Relaxed crystal structures

NaFe2P2 (I4/mmm), relaxed in r2SCAN:
{"group": "I4/mmm", "cell": {"a": 3.824, "c": 9.858}, "sites": [["Na", "2a", 0, 0, 0], ["Fe", "4d", 0, 0.5, 0.25], ["P", "4e", 0, 0, 0.3671]]}

ThFe2B2 (I4/mmm), relaxed in PBE:
{"group": "I4/mmm", "cell": {"a": 3.698, "c": 9.505}, "sites": [["Th", "2a", 0, 0, 0], ["Fe", "4d", 0, 0.5, 0.25], ["B", "4e", 0, 0, 0.3338]]}

AcFe2Si2 (I4/mmm), relaxed in r2SCAN:
{"group": "I4/mmm", "cell": {"a": 4.188, "c": 10.477}, "sites": [["Ac", "2a", 0, 0, 0], ["Fe", "4d", 0, 0.5, 0.25], ["Si", "4e", 0, 0, 0.3571]]}
